Relaxed crystal structures

Ho3ZnN (Pnma), relaxed in r2SCAN:
{"group": "Pnma", "cell": {"a": 6.682, "b": 9.368, "c": 6.579}, "sites": [["Ho", "4c", 0.0066, 0.25, 0.0817], ["Ho", "8d", 0.2366, 0.0412, 0.7359], ["Zn", "4c", 0.486, 0.25, 0.9883], ["N", "4a", 0, 0, 0]]}

Ta2W3N6 (P63/mcm), relaxed in r2SCAN:
{"group": "P6_3/mcm", "cell": {"a": 4.945, "c": 11.322}, "sites": [["W", "2a", 0, 0, 0.25], ["W", "4c", "1/3", "2/3", 0.25], ["Ta", "4d", "1/3", "2/3", 0], ["N", "12k", 0.337, 0, 0.1331]]}
